Relaxed structures from a DFT study of AlMe2Cl adsorbed on fluorinated wurtzite ZnO(10-10), with 11.9 F per nm²

They can include metastable forms and reference structures, such as a clean host or a free molecule. Learned potentials proposed many of the starting structures, and made any amorphous part.

A slab (AlC2ClF32H6O48Zn64), relaxed in r2SCAN+rVV10 with the first 72 atoms held:
154
Lattice="12.9027 0 0 0 10.3924 0 0 0 34" pbc="T T F"
F 0.228 5.084 5
F 6.679 5.086 5.002
F 0.231 10.291 5
F 6.679 10.28 5.001
F 3.348 4.795 5.56
F 9.8 4.792 5.567
F 3.35 9.99 5.565
F 9.803 9.985 5.575
Zn 5.143 0.086 6.165
Zn 11.598 0.092 6.163
Zn 5.142 5.278 6.165
Zn 11.596 5.282 6.166
Zn 1.609 5.006 6.352
Zn 8.059 5.004 6.354
Zn 1.609 10.204 6.354
Zn 8.057 10.197 6.355
O 4.894 1.881 6.752
O 11.345 1.885 6.753
O 4.891 7.072 6.755
O 11.343 7.074 6.755
F 1.657 1.815 6.924
F 8.106 1.809 6.923
F 1.655 7.01 6.924
F 8.105 7.008 6.924
Zn 6.365 2.623 7.646
Zn 12.816 2.628 7.646
O 0.067 4.546 7.565
O 6.515 4.541 7.564
Zn 6.362 7.818 7.645
Zn 12.815 7.821 7.645
O 0.065 9.74 7.562
O 6.511 9.736 7.564
Zn 3.394 2.386 7.68
Zn 9.843 2.387 7.68
Zn 3.392 7.582 7.68
Zn 9.842 7.583 7.68
F 2.96 4.326 7.984
F 9.396 4.321 7.989
F 2.952 9.521 7.987
F 9.393 9.515 7.994
Zn 0.012 5.168 9.414
Zn 6.463 5.165 9.413
Zn 0.011 10.362 9.412
Zn 6.462 10.361 9.413
O 0.015 1.943 9.505
O 6.466 1.941 9.506
O 0.015 7.141 9.506
O 6.466 7.138 9.506
O 3.229 1.921 9.574
O 9.68 1.92 9.573
O 3.228 7.118 9.574
O 9.68 7.115 9.574
Zn 3.212 5.186 9.766
Zn 9.664 5.185 9.766
Zn 3.213 10.382 9.767
Zn 9.664 10.382 9.767
Zn 1.595 2.583 10.441
Zn 4.875 2.57 10.447
Zn 8.046 2.583 10.441
Zn 11.327 2.569 10.447
Zn 1.595 7.781 10.441
Zn 4.876 7.765 10.447
Zn 8.047 7.78 10.441
Zn 11.326 7.766 10.447
O 1.552 4.545 10.519
O 4.884 4.542 10.481
O 8.002 4.544 10.52
O 11.336 4.541 10.481
O 1.551 9.742 10.519
O 4.884 9.737 10.481
O 8.002 9.741 10.52
O 11.336 9.738 10.481
O 11.343 1.949 12.344
O 1.549 1.969 12.309
O 4.9 1.96 12.349
O 7.991 1.963 12.319
Zn 4.909 5.179 12.347
Zn 11.386 5.186 12.331
O 7.987 7.144 12.314
O 1.549 7.167 12.314
O 4.887 7.154 12.343
Zn 4.912 10.379 12.344
Zn 11.345 10.367 12.35
Zn 1.56 0.007 12.367
Zn 1.569 5.204 12.37
Zn 8.017 5.174 12.384
O 11.347 7.16 12.35
Zn 8.019 10.39 12.38
Zn 3.219 2.609 13.036
Zn 3.216 7.814 13.044
Zn 9.662 2.601 13.051
Zn 9.654 7.766 13.054
O 3.23 4.546 13.194
O 9.722 4.541 13.154
O 9.682 9.703 13.202
O 3.23 9.752 13.195
O 0.019 4.555 13.344
O 6.458 9.72 13.324
O 0.007 9.757 13.338
Zn 0.013 2.584 13.419
O 6.447 4.572 13.35
Zn 0.016 7.789 13.426
Zn 6.457 7.75 13.438
Zn 6.466 2.6 13.455
F 9.434 1.681 14.81
F 2.944 1.78 14.831
F 9.348 6.888 14.844
F 3.02 6.968 14.841
Zn 3.418 4.999 15.077
Zn 9.903 4.96 15.056
Zn 9.852 10.133 15.1
Zn 3.369 10.233 15.081
Zn 12.817 0.065 15.187
Zn 12.831 5.237 15.199
Zn 6.35 10.375 15.178
O 6.489 1.893 15.282
O 0.079 1.979 15.275
Zn 6.444 5.223 15.265
O 0.08 7.157 15.272
O 6.468 7.18 15.327
F 8.174 4.13 15.453
F 1.688 4.45 15.89
F 1.659 9.624 15.883
F 8.112 9.57 15.863
O 4.895 4.473 16.019
O 4.832 9.696 16.047
O 11.347 4.509 16.087
O 11.349 9.701 16.066
Zn 8.088 2.353 16.419
Zn 1.631 2.454 16.479
Zn 8.071 7.548 16.489
Zn 1.608 7.625 16.467
Zn 5.046 7.893 16.587
Zn 5.161 2.699 16.65
Zn 11.604 2.705 16.659
Zn 11.621 7.918 16.671
F 9.818 2.191 17.247
F 3.371 2.212 17.266
F 7.557 5.625 17.345
F 3.317 7.365 17.289
F 9.833 7.485 17.274
F 0.246 2.554 17.826
F 6.748 2.651 17.798
F 0.245 7.729 17.84
H 4.485 5.277 18.432
Cl 6.592 8.126 18.397
Al 6.948 5.79 18.998
C 5.151 5.124 19.285
H 5.167 4.051 19.503
H 9.269 6.42 19.825
H 4.689 5.613 20.148
C 8.445 5.82 20.22
H 8.833 4.814 20.398
H 8.173 6.233 21.195

A slab (AlC2ClF32H6O48Zn64), relaxed in r2SCAN+rVV10 with the first 72 atoms held:
154
Lattice="12.9027 0 0 0 10.3924 0 0 0 34" pbc="T T F"
F 0.228 5.084 5
F 6.679 5.086 5.002
F 0.231 10.291 5
F 6.679 10.28 5.001
F 3.348 4.795 5.56
F 9.8 4.792 5.567
F 3.35 9.99 5.565
F 9.803 9.985 5.575
Zn 5.143 0.086 6.165
Zn 11.598 0.092 6.163
Zn 5.142 5.278 6.165
Zn 11.596 5.282 6.166
Zn 1.609 5.006 6.352
Zn 8.059 5.004 6.354
Zn 1.609 10.204 6.354
Zn 8.057 10.197 6.355
O 4.894 1.881 6.752
O 11.345 1.885 6.753
O 4.891 7.072 6.755
O 11.343 7.074 6.755
F 1.657 1.815 6.924
F 8.106 1.809 6.923
F 1.655 7.01 6.924
F 8.105 7.008 6.924
Zn 6.365 2.623 7.646
Zn 12.816 2.628 7.646
O 0.067 4.546 7.565
O 6.515 4.541 7.564
Zn 6.362 7.818 7.645
Zn 12.815 7.821 7.645
O 0.065 9.74 7.562
O 6.511 9.736 7.564
Zn 3.394 2.386 7.68
Zn 9.843 2.387 7.68
Zn 3.392 7.582 7.68
Zn 9.842 7.583 7.68
F 2.96 4.326 7.984
F 9.396 4.321 7.989
F 2.952 9.521 7.987
F 9.393 9.515 7.994
Zn 0.012 5.168 9.414
Zn 6.463 5.165 9.413
Zn 0.011 10.362 9.412
Zn 6.462 10.361 9.413
O 0.015 1.943 9.505
O 6.466 1.941 9.506
O 0.015 7.141 9.506
O 6.466 7.138 9.506
O 3.229 1.921 9.574
O 9.68 1.92 9.573
O 3.228 7.118 9.574
O 9.68 7.115 9.574
Zn 3.212 5.186 9.766
Zn 9.664 5.185 9.766
Zn 3.213 10.382 9.767
Zn 9.664 10.382 9.767
Zn 1.595 2.583 10.441
Zn 4.875 2.57 10.447
Zn 8.046 2.583 10.441
Zn 11.327 2.569 10.447
Zn 1.595 7.781 10.441
Zn 4.876 7.765 10.447
Zn 8.047 7.78 10.441
Zn 11.326 7.766 10.447
O 1.552 4.545 10.519
O 4.884 4.542 10.481
O 8.002 4.544 10.52
O 11.336 4.541 10.481
O 1.551 9.742 10.519
O 4.884 9.737 10.481
O 8.002 9.741 10.52
O 11.336 9.738 10.481
O 4.9 1.948 12.311
O 8.016 1.932 12.314
O 1.568 1.963 12.324
O 11.396 1.953 12.313
Zn 4.912 5.201 12.331
O 1.542 7.147 12.31
O 7.995 7.178 12.335
Zn 4.898 10.367 12.34
Zn 11.366 10.375 12.345
Zn 1.566 5.187 12.375
Zn 8.029 5.213 12.389
Zn 11.329 5.191 12.35
O 4.896 7.162 12.353
O 11.294 7.168 12.36
Zn 8.017 10.345 12.386
Zn 1.554 10.391 12.365
Zn 9.7 2.532 13.031
Zn 3.236 2.626 12.99
Zn 3.207 7.743 13.064
O 9.677 4.474 13.161
O 3.253 4.554 13.239
Zn 9.635 7.868 13.16
O 3.219 9.694 13.182
O 9.722 9.821 13.216
O 0.005 4.553 13.326
O 6.437 4.558 13.35
O 0.019 9.741 13.332
O 6.417 9.744 13.331
Zn 0.012 2.584 13.428
Zn 6.474 2.577 13.367
Zn 12.887 7.776 13.402
Zn 6.477 7.762 13.492
F 3.253 1.843 14.816
F 9.384 6.736 14.791
F 9.832 1.906 14.9
F 2.98 6.875 14.878
F 8.159 8.903 15.038
Zn 3.38 10.185 15.013
Zn 9.842 4.838 15.071
Zn 3.373 4.915 15.135
Zn 6.658 0.001 15.201
Zn 12.73 0.024 15.178
O 6.489 2.001 15.211
Zn 6.271 5.121 15.214
Zn 12.827 5.248 15.173
Zn 9.727 10.238 15.212
O 0.049 1.935 15.268
O 0.102 7.159 15.25
O 6.295 7.048 15.355
F 8.052 4.375 15.834
F 1.672 9.676 15.843
F 1.652 4.369 15.923
O 11.28 9.603 16.016
O 11.355 4.529 16.057
O 4.915 10.124 16.06
O 4.801 4.303 16.214
Zn 4.859 1.925 16.341
Zn 8.04 7.483 16.423
Zn 1.615 7.689 16.441
F 8.251 0.442 16.463
Zn 7.972 2.404 16.532
Zn 1.43 2.39 16.567
Zn 11.447 2.716 16.622
Zn 11.567 7.831 16.631
Zn 5.173 8.232 16.579
F 9.778 7.302 17.23
F 3.411 7.711 17.211
F 3.12 1.964 17.279
F 9.671 2.602 17.404
F 6.836 8.554 17.521
H 7.435 5.617 17.812
F 0.237 7.711 17.794
F 0.018 2.474 17.866
Al 5.035 4.551 17.998
Cl 6.192 2.457 18.272
H 2.534 4.936 18.436
C 6.559 5.688 18.474
H 6.344 6.741 18.657
C 3.38 4.552 19.016
H 3.095 3.555 19.36
H 6.924 5.295 19.431
H 3.465 5.194 19.897

A slab (AlC2ClF32H6O48Zn64), relaxed in r2SCAN+rVV10 with the first 72 atoms held:
154
Lattice="12.9027 0 0 0 10.3924 0 0 0 34" pbc="T T F"
F 0.228 5.084 5
F 6.679 5.086 5.002
F 0.231 10.291 5
F 6.679 10.28 5.001
F 3.348 4.795 5.56
F 9.8 4.792 5.567
F 3.35 9.99 5.565
F 9.803 9.985 5.575
Zn 5.143 0.086 6.165
Zn 11.598 0.092 6.163
Zn 5.142 5.278 6.165
Zn 11.596 5.282 6.166
Zn 1.609 5.006 6.352
Zn 8.059 5.004 6.354
Zn 1.609 10.204 6.354
Zn 8.057 10.197 6.355
O 4.894 1.881 6.752
O 11.345 1.885 6.753
O 4.891 7.072 6.755
O 11.343 7.074 6.755
F 1.657 1.815 6.924
F 8.106 1.809 6.923
F 1.655 7.01 6.924
F 8.105 7.008 6.924
Zn 6.365 2.623 7.646
Zn 12.816 2.628 7.646
O 0.067 4.546 7.565
O 6.515 4.541 7.564
Zn 6.362 7.818 7.645
Zn 12.815 7.821 7.645
O 0.065 9.74 7.562
O 6.511 9.736 7.564
Zn 3.394 2.386 7.68
Zn 9.843 2.387 7.68
Zn 3.392 7.582 7.68
Zn 9.842 7.583 7.68
F 2.96 4.326 7.984
F 9.396 4.321 7.989
F 2.952 9.521 7.987
F 9.393 9.515 7.994
Zn 0.012 5.168 9.414
Zn 6.463 5.165 9.413
Zn 0.011 10.362 9.412
Zn 6.462 10.361 9.413
O 0.015 1.943 9.505
O 6.466 1.941 9.506
O 0.015 7.141 9.506
O 6.466 7.138 9.506
O 3.229 1.921 9.574
O 9.68 1.92 9.573
O 3.228 7.118 9.574
O 9.68 7.115 9.574
Zn 3.212 5.186 9.766
Zn 9.664 5.185 9.766
Zn 3.213 10.382 9.767
Zn 9.664 10.382 9.767
Zn 1.595 2.583 10.441
Zn 4.875 2.57 10.447
Zn 8.046 2.583 10.441
Zn 11.327 2.569 10.447
Zn 1.595 7.781 10.441
Zn 4.876 7.765 10.447
Zn 8.047 7.78 10.441
Zn 11.326 7.766 10.447
O 1.552 4.545 10.519
O 4.884 4.542 10.481
O 8.002 4.544 10.52
O 11.336 4.541 10.481
O 1.551 9.742 10.519
O 4.884 9.737 10.481
O 8.002 9.741 10.52
O 11.336 9.738 10.481
O 4.879 1.925 12.341
O 8.023 1.94 12.306
O 1.554 1.952 12.312
O 11.345 1.969 12.338
Zn 4.893 5.189 12.348
O 8.066 7.149 12.288
O 11.383 7.146 12.308
O 1.581 7.181 12.328
Zn 4.873 10.341 12.347
Zn 11.342 10.391 12.335
Zn 1.549 5.217 12.373
Zn 8.004 5.192 12.384
Zn 11.342 5.176 12.354
O 4.895 7.166 12.364
Zn 1.563 10.376 12.382
Zn 7.995 10.372 12.375
Zn 3.215 2.654 13.011
Zn 9.672 2.62 13.057
Zn 9.709 7.784 13.05
O 3.219 4.582 13.213
O 9.67 4.556 13.232
Zn 3.228 7.735 13.175
O 9.671 9.733 13.184
O 6.439 4.54 13.311
O 0.002 4.563 13.344
O 3.227 9.703 13.271
O 6.426 9.68 13.337
O 12.89 9.771 13.339
Zn 0.016 2.595 13.42
Zn 6.47 2.598 13.367
Zn 6.517 7.695 13.423
Zn 0.013 7.795 13.406
F 2.956 1.905 14.829
F 9.585 1.761 14.858
F 9.985 7.051 14.858
F 3.002 6.906 14.999
Zn 6.363 0.015 15.118
Zn 9.782 5.077 15.12
O 6.933 6.915 15.11
Zn 9.835 10.144 15.068
Zn 3.304 10.316 15.084
Zn 12.707 0.082 15.188
O 6.642 1.937 15.187
Zn 3.383 4.927 15.152
Zn 12.786 5.277 15.196
O 0.081 7.192 15.246
O 12.889 1.997 15.277
Zn 6.301 5.152 15.254
F 8.072 9.661 15.831
O 4.872 4.164 15.946
F 8.123 4.375 15.944
F 1.62 4.451 15.92
F 1.59 9.779 15.864
O 11.286 4.558 16.068
O 11.277 9.683 16.096
O 4.789 0.133 16.207
Zn 8.09 2.386 16.337
Zn 4.909 2.28 16.391
Zn 1.453 2.467 16.532
Zn 1.487 7.782 16.494
Zn 11.471 2.76 16.637
Zn 7.854 7.701 16.551
Zn 11.416 7.834 16.569
F 3.138 2.215 17.338
F 9.686 2.295 17.338
F 9.577 7.476 17.306
F 3.152 8.183 17.375
F 6.338 8.252 17.634
Zn 4.719 9.285 17.717
F 0.04 7.684 17.789
F 6.545 2.147 17.856
F 0.046 2.544 17.862
H 8.331 10.123 18.207
C 8.226 0.092 19.235
H 9.183 0.548 19.501
Al 6.761 1.353 19.466
Cl 4.777 0.154 19.574
H 8.099 9.599 19.863
H 5.663 3.299 20.71
C 6.581 2.717 20.829
H 7.418 3.42 20.8
H 6.562 2.288 21.834

A slab (AlC2ClF32H6O48Zn64), relaxed in r2SCAN+rVV10 with the first 72 atoms held:
154
Lattice="12.9027 0 0 0 10.3924 0 0 0 34" pbc="T T F"
F 0.228 5.084 5
F 6.679 5.086 5.002
F 0.231 10.291 5
F 6.679 10.28 5.001
F 3.348 4.795 5.56
F 9.8 4.792 5.567
F 3.35 9.99 5.565
F 9.803 9.985 5.575
Zn 5.143 0.086 6.165
Zn 11.598 0.092 6.163
Zn 5.142 5.278 6.165
Zn 11.596 5.282 6.166
Zn 1.609 5.006 6.352
Zn 8.059 5.004 6.354
Zn 1.609 10.204 6.354
Zn 8.057 10.197 6.355
O 4.894 1.881 6.752
O 11.345 1.885 6.753
O 4.891 7.072 6.755
O 11.343 7.074 6.755
F 1.657 1.815 6.924
F 8.106 1.809 6.923
F 1.655 7.01 6.924
F 8.105 7.008 6.924
Zn 6.365 2.623 7.646
Zn 12.816 2.628 7.646
O 0.067 4.546 7.565
O 6.515 4.541 7.564
Zn 6.362 7.818 7.645
Zn 12.815 7.821 7.645
O 0.065 9.74 7.562
O 6.511 9.736 7.564
Zn 3.394 2.386 7.68
Zn 9.843 2.387 7.68
Zn 3.392 7.582 7.68
Zn 9.842 7.583 7.68
F 2.96 4.326 7.984
F 9.396 4.321 7.989
F 2.952 9.521 7.987
F 9.393 9.515 7.994
Zn 0.012 5.168 9.414
Zn 6.463 5.165 9.413
Zn 0.011 10.362 9.412
Zn 6.462 10.361 9.413
O 0.015 1.943 9.505
O 6.466 1.941 9.506
O 0.015 7.141 9.506
O 6.466 7.138 9.506
O 3.229 1.921 9.574
O 9.68 1.92 9.573
O 3.228 7.118 9.574
O 9.68 7.115 9.574
Zn 3.212 5.186 9.766
Zn 9.664 5.185 9.766
Zn 3.213 10.382 9.767
Zn 9.664 10.382 9.767
Zn 1.595 2.583 10.441
Zn 4.875 2.57 10.447
Zn 8.046 2.583 10.441
Zn 11.327 2.569 10.447
Zn 1.595 7.781 10.441
Zn 4.876 7.765 10.447
Zn 8.047 7.78 10.441
Zn 11.326 7.766 10.447
O 1.552 4.545 10.519
O 4.884 4.542 10.481
O 8.002 4.544 10.52
O 11.336 4.541 10.481
O 1.551 9.742 10.519
O 4.884 9.737 10.481
O 8.002 9.741 10.52
O 11.336 9.738 10.481
Zn 1.611 0.033 12.345
O 8.018 1.909 12.327
O 1.565 1.993 12.317
O 4.872 1.95 12.315
O 11.398 1.953 12.319
Zn 4.884 5.183 12.345
Zn 11.319 5.218 12.33
O 1.539 7.151 12.304
O 4.882 7.153 12.349
O 8.014 7.17 12.337
Zn 4.912 10.375 12.338
Zn 11.373 10.371 12.335
Zn 1.536 5.192 12.38
Zn 8.019 5.204 12.382
O 11.282 7.183 12.37
Zn 8.035 10.322 12.4
Zn 9.691 2.497 13.04
Zn 3.209 7.809 13.034
Zn 3.236 2.624 13.069
O 9.694 4.45 13.135
O 3.199 4.561 13.218
Zn 9.619 7.834 13.21
O 0.051 9.693 13.249
O 3.238 9.744 13.205
O 6.445 4.501 13.274
O 6.433 9.74 13.314
O 9.759 9.803 13.268
Zn 6.45 2.531 13.403
Zn 0.018 2.678 13.366
O 12.856 4.655 13.424
Zn 12.901 7.729 13.402
Zn 6.466 7.767 13.484
F 2.844 6.965 14.821
F 3.081 1.771 14.858
F 9.433 6.669 14.867
Zn 0.111 0.087 14.975
F 9.894 2.007 14.974
Zn 9.847 4.718 15.017
Zn 3.308 5.037 15.115
Zn 6.275 5.079 15.145
F 8.16 8.922 15.064
Zn 3.539 10.214 15.073
O 6.358 1.922 15.232
O 0.179 2.012 15.173
Zn 9.723 10.216 15.227
Zn 6.536 10.359 15.244
Zn 12.726 5.324 15.293
O 6.42 6.972 15.275
O 0.007 7.271 15.327
F 8.066 4.158 15.688
F 1.752 9.667 15.816
O 4.763 4.441 16.046
F 1.569 4.51 15.968
O 4.976 9.651 16.05
O 11.444 10.225 16.078
O 11.252 4.563 16.248
Zn 8.094 7.451 16.415
F 8.287 0.457 16.473
Zn 1.59 2.468 16.47
Zn 1.664 7.7 16.455
Zn 11.595 1.829 16.558
Zn 7.854 2.35 16.581
Zn 4.985 2.621 16.565
Zn 5.181 7.846 16.626
Zn 11.747 8.355 16.622
F 9.897 8.09 16.99
F 3.381 7.38 17.245
F 3.25 2.2 17.335
H 8.387 5.63 17.32
F 0.196 2.143 17.775
F 6.771 7.879 17.753
F 0.329 8.103 17.814
F 6.461 2.651 17.855
Cl 9.902 2.467 18.023
Al 10.74 4.723 17.963
C 8.998 5.607 18.241
H 9.092 6.612 18.653
H 8.36 5.044 18.931
H 0.126 4.265 19.03
H 12.638 5.989 19.089
C 12.22 4.981 19.185
H 11.892 4.881 20.224

A slab (AlC2ClF32H6O48Zn64), relaxed in r2SCAN+rVV10 with the first 72 atoms held:
154
Lattice="12.9027 0 0 0 10.3924 0 0 0 34" pbc="T T F"
F 0.228 5.084 5
F 6.679 5.086 5.002
F 0.231 10.291 5
F 6.679 10.28 5.001
F 3.348 4.795 5.56
F 9.8 4.792 5.567
F 3.35 9.99 5.565
F 9.803 9.985 5.575
Zn 5.143 0.086 6.165
Zn 11.598 0.092 6.163
Zn 5.142 5.278 6.165
Zn 11.596 5.282 6.166
Zn 1.609 5.006 6.352
Zn 8.059 5.004 6.354
Zn 1.609 10.204 6.354
Zn 8.057 10.197 6.355
O 4.894 1.881 6.752
O 11.345 1.885 6.753
O 4.891 7.072 6.755
O 11.343 7.074 6.755
F 1.657 1.815 6.924
F 8.106 1.809 6.923
F 1.655 7.01 6.924
F 8.105 7.008 6.924
Zn 6.365 2.623 7.646
Zn 12.816 2.628 7.646
O 0.067 4.546 7.565
O 6.515 4.541 7.564
Zn 6.362 7.818 7.645
Zn 12.815 7.821 7.645
O 0.065 9.74 7.562
O 6.511 9.736 7.564
Zn 3.394 2.386 7.68
Zn 9.843 2.387 7.68
Zn 3.392 7.582 7.68
Zn 9.842 7.583 7.68
F 2.96 4.326 7.984
F 9.396 4.321 7.989
F 2.952 9.521 7.987
F 9.393 9.515 7.994
Zn 0.012 5.168 9.414
Zn 6.463 5.165 9.413
Zn 0.011 10.362 9.412
Zn 6.462 10.361 9.413
O 0.015 1.943 9.505
O 6.466 1.941 9.506
O 0.015 7.141 9.506
O 6.466 7.138 9.506
O 3.229 1.921 9.574
O 9.68 1.92 9.573
O 3.228 7.118 9.574
O 9.68 7.115 9.574
Zn 3.212 5.186 9.766
Zn 9.664 5.185 9.766
Zn 3.213 10.382 9.767
Zn 9.664 10.382 9.767
Zn 1.595 2.583 10.441
Zn 4.875 2.57 10.447
Zn 8.046 2.583 10.441
Zn 11.327 2.569 10.447
Zn 1.595 7.781 10.441
Zn 4.876 7.765 10.447
Zn 8.047 7.78 10.441
Zn 11.326 7.766 10.447
O 1.552 4.545 10.519
O 4.884 4.542 10.481
O 8.002 4.544 10.52
O 11.336 4.541 10.481
O 1.551 9.742 10.519
O 4.884 9.737 10.481
O 8.002 9.741 10.52
O 11.336 9.738 10.481
O 1.529 1.88 12.315
O 4.948 1.912 12.306
O 11.307 1.927 12.314
O 7.988 2.001 12.325
Zn 11.299 5.201 12.332
Zn 4.84 5.265 12.331
O 4.908 7.227 12.325
O 8.024 7.155 12.311
O 11.369 7.166 12.345
Zn 4.911 10.324 12.348
Zn 11.386 10.347 12.349
Zn 8.027 0.035 12.352
Zn 1.562 5.207 12.365
Zn 7.945 5.194 12.386
O 1.638 7.171 12.38
Zn 1.597 10.293 12.403
Zn 3.229 2.441 12.973
Zn 9.687 7.832 13.018
Zn 9.671 2.618 13.053
O 3.217 4.397 13.055
O 12.872 4.521 13.245
O 9.63 4.56 13.21
O 9.685 9.768 13.188
Zn 3.254 7.771 13.332
O 6.493 9.749 13.331
O 3.278 9.779 13.289
Zn 12.888 2.558 13.36
Zn 6.438 2.667 13.377
O 6.36 4.641 13.427
Zn 6.486 7.771 13.415
O 0.018 9.688 13.36
Zn 0.059 7.714 13.49
F 3.96 6.453 14.679
F 9.53 7.023 14.834
F 9.41 1.814 14.858
F 3.452 2.167 14.941
Zn 3.374 4.554 14.946
Zn 6.417 0.195 15.072
Zn 9.729 5.033 15.099
Zn 12.671 5.05 15.113
Zn 9.837 10.252 15.073
Zn 12.754 0.056 15.168
O 12.715 2.003 15.204
Zn 3.338 10.085 15.237
O 6.504 2.109 15.254
Zn 6.163 5.372 15.261
O 0.011 6.948 15.286
O 6.689 7.224 15.299
F 2.406 8.264 15.362
F 1.579 4.157 15.634
F 7.982 4.558 15.925
F 8.113 9.699 15.852
F 1.654 0.263 16.02
O 11.29 9.666 16.025
O 11.178 4.497 16.09
O 4.966 10.001 16.139
O 4.701 4.553 16.358
Zn 8.294 7.658 16.443
Zn 1.382 2.241 16.489
Zn 7.996 2.555 16.496
Zn 5.072 2.517 16.622
Zn 11.391 2.676 16.598
Zn 1.578 7.029 16.619
Zn 11.663 7.887 16.581
Zn 5.6 8.311 16.604
F 9.659 2.206 17.333
F 9.955 7.321 17.308
F 4.246 7.163 17.399
F 0.326 8.018 17.732
F 0.006 2.59 17.811
F 6.604 2.611 17.831
Al 4.048 5.479 17.781
Cl 3.223 2.117 17.898
H 0.885 5.345 17.859
F 7.02 7.958 17.861
C 1.948 5.556 18.045
H 2.244 4.501 18.202
H 1.972 6.051 19.02
H 5.978 5.208 19.373
C 4.899 5.052 19.455
H 4.752 4.019 19.773
H 4.543 5.703 20.258

A slab (AlC2ClF32H6O48Zn64), relaxed in r2SCAN+rVV10 with the first 72 atoms held:
154
Lattice="12.9027 0 0 0 10.3924 0 0 0 34" pbc="T T F"
F 0.228 5.084 5
F 6.679 5.086 5.002
F 0.231 10.291 5
F 6.679 10.28 5.001
F 3.348 4.795 5.56
F 9.8 4.792 5.567
F 3.35 9.99 5.565
F 9.803 9.985 5.575
Zn 5.143 0.086 6.165
Zn 11.598 0.092 6.163
Zn 5.142 5.278 6.165
Zn 11.596 5.282 6.166
Zn 1.609 5.006 6.352
Zn 8.059 5.004 6.354
Zn 1.609 10.204 6.354
Zn 8.057 10.197 6.355
O 4.894 1.881 6.752
O 11.345 1.885 6.753
O 4.891 7.072 6.755
O 11.343 7.074 6.755
F 1.657 1.815 6.924
F 8.106 1.809 6.923
F 1.655 7.01 6.924
F 8.105 7.008 6.924
Zn 6.365 2.623 7.646
Zn 12.816 2.628 7.646
O 0.067 4.546 7.565
O 6.515 4.541 7.564
Zn 6.362 7.818 7.645
Zn 12.815 7.821 7.645
O 0.065 9.74 7.562
O 6.511 9.736 7.564
Zn 3.394 2.386 7.68
Zn 9.843 2.387 7.68
Zn 3.392 7.582 7.68
Zn 9.842 7.583 7.68
F 2.96 4.326 7.984
F 9.396 4.321 7.989
F 2.952 9.521 7.987
F 9.393 9.515 7.994
Zn 0.012 5.168 9.414
Zn 6.463 5.165 9.413
Zn 0.011 10.362 9.412
Zn 6.462 10.361 9.413
O 0.015 1.943 9.505
O 6.466 1.941 9.506
O 0.015 7.141 9.506
O 6.466 7.138 9.506
O 3.229 1.921 9.574
O 9.68 1.92 9.573
O 3.228 7.118 9.574
O 9.68 7.115 9.574
Zn 3.212 5.186 9.766
Zn 9.664 5.185 9.766
Zn 3.213 10.382 9.767
Zn 9.664 10.382 9.767
Zn 1.595 2.583 10.441
Zn 4.875 2.57 10.447
Zn 8.046 2.583 10.441
Zn 11.327 2.569 10.447
Zn 1.595 7.781 10.441
Zn 4.876 7.765 10.447
Zn 8.047 7.78 10.441
Zn 11.326 7.766 10.447
O 1.552 4.545 10.519
O 4.884 4.542 10.481
O 8.002 4.544 10.52
O 11.336 4.541 10.481
O 1.551 9.742 10.519
O 4.884 9.737 10.481
O 8.002 9.741 10.52
O 11.336 9.738 10.481
Zn 4.881 0.024 12.331
O 1.587 1.969 12.321
O 7.992 1.963 12.302
Zn 8.028 5.244 12.339
Zn 11.39 5.182 12.33
O 1.547 7.092 12.324
O 4.948 7.106 12.307
O 11.322 7.149 12.314
O 8.005 7.207 12.324
Zn 11.312 10.386 12.343
Zn 1.59 0.003 12.375
Zn 7.975 0.002 12.394
O 4.878 1.99 12.365
O 11.345 1.966 12.351
Zn 1.603 5.119 12.407
Zn 4.879 5.129 12.361
Zn 9.662 2.649 13.001
Zn 3.24 7.671 12.995
Zn 9.682 7.828 13.077
O 3.254 9.617 13.104
Zn 3.214 2.554 13.213
O 9.693 4.583 13.154
O 9.646 9.768 13.236
O 0.015 4.503 13.328
O 6.482 4.527 13.28
O 12.896 9.744 13.259
O 3.257 4.517 13.354
Zn 12.896 7.782 13.378
Zn 6.449 7.887 13.37
O 6.392 9.864 13.448
Zn 0.037 2.531 13.458
Zn 6.482 2.555 13.451
F 2.971 1.373 14.797
F 9.327 1.84 14.784
F 9.528 7.008 14.873
F 3.474 7.21 14.909
Zn 9.915 5.053 15.035
Zn 6.555 5.377 14.994
Zn 3.366 9.796 15.007
Zn 12.714 5.249 15.14
Zn 9.761 10.309 15.127
Zn 12.796 10.362 15.121
O 12.678 7.191 15.199
O 6.596 7.3 15.204
Zn 6.202 0.179 15.325
O 0.171 1.871 15.286
Zn 3.405 4.988 15.266
O 6.494 2.099 15.356
F 1.574 9.275 15.635
F 8.184 4.503 15.739
F 1.619 5.387 15.92
O 11.31 4.413 16.027
F 8.01 9.821 15.963
O 11.265 9.813 16.05
O 5.081 5.111 16.177
O 4.724 9.773 16.307
Zn 8.189 2.535 16.448
F 3.172 3.292 16.374
Zn 1.321 7.385 16.501
Zn 7.966 7.802 16.504
Zn 1.777 1.938 16.611
Zn 11.716 2.657 16.627
Zn 5.08 7.191 16.617
Zn 11.383 7.979 16.561
Zn 5.377 3.269 16.728
F 9.918 2.102 17.194
F 9.643 7.612 17.335
H 1.049 0.315 17.76
F 4.771 1.741 17.761
F 0.368 2.732 17.76
F 7.022 3.209 17.794
F 6.556 7.623 17.808
F 12.848 7.758 17.81
Al 4.172 0.123 17.862
Cl 3.151 7.253 17.864
C 2.108 0.376 18.055
H 2.228 9.691 18.259
H 2.086 0.874 19.03
H 5.948 9.632 19.441
C 4.872 9.812 19.521
H 4.423 8.88 19.866
H 4.732 0.166 20.309
